Relaxed crystal structures

Pb3As2 (R-3m), relaxed in r2SCAN+rVV10:
{"group": "R-3m", "cell": {"a": 4.279, "c": 27.097}, "sites": [["Pb", "3a", 0, 0, 0], ["Pb", "6c", 0, 0, 0.2137], ["As", "6c", 0, 0, 0.3996]]}

Pb5Bi3 (I4/mcm), relaxed in r2SCAN+rVV10:
{"group": "I4/mcm", "cell": {"a": 8.684, "c": 13.328}, "sites": [["Pb", "4c", 0, 0, 0], ["Pb", "16l", 0.144, 0.644, 0.1593], ["Bi", "4a", 0, 0, 0.25], ["Bi", "8h", 0.3468, 0.8468, 0]]}

Pb5Bi3 (Amm2), relaxed in r2SCAN+rVV10:
{"group": "Amm2", "cell": {"a": 5.59, "b": 7.814, "c": 11.565}, "sites": [["Bi", "2a", 0, 0, 0], ["Pb", "2a", 0, 0, 0.4628], ["Pb", "4d", 0, 0.2566, 0.2279], ["Bi", "2b", 0.5, 0, 0.3032], ["Bi", "2b", 0.5, 0, 0.7169], ["Pb", "4e", 0.5, 0.2718, 0.5095]]}

Au3Pb2 (Fdd2), relaxed in r2SCAN+rVV10:
{"group": "Fdd2", "cell": {"a": 9.711, "b": 15.415, "c": 5.972}, "sites": [["Au", "8a", 0, 0, 0], ["Au", "16b", 0.0614, 0.1206, 0.3573], ["Pb", "16b", 0.0773, 0.1995, 0.8524]]}

Au3Pb2 (P-3m1), relaxed in r2SCAN+rVV10:
{"group": "P-3m1", "cell": {"a": 4.58, "c": 6.529}, "sites": [["Au", "1a", 0, 0, 0], ["Au", "2d", "1/3", "2/3", 0.842], ["Pb", "2d", "1/3", "2/3", 0.3271]]}

Pb (Fm-3m), relaxed in r2SCAN+rVV10:
{"group": "Fm-3m", "cell": {"a": 4.957}, "sites": [["Pb", "4a", 0, 0, 0]]}

Pb5Bi4 (P21/m), relaxed in r2SCAN+rVV10:
{"group": "P2_1/m", "cell": {"a": 10.331, "b": 5.935, "c": 10.092, "beta": 109.28}, "sites": [["Bi", "2e", 0.1636, 0.25, 0.1296], ["Bi", "2e", 0.4923, 0.25, 0.93], ["Bi", "2e", 0.8313, 0.25, 0.3621], ["Bi", "2e", 0.5014, 0.25, 0.6018], ["Pb", "2e", 0.1577, 0.25, 0.4612], ["Pb", "2e", 0.171, 0.25, 0.7998], ["Pb", "2e", 0.4969, 0.25, 0.2653], ["Pb", "2e", 0.8209, 0.25, 0.6929], ["Pb", "2e", 0.8365, 0.25, 1.0313]]}
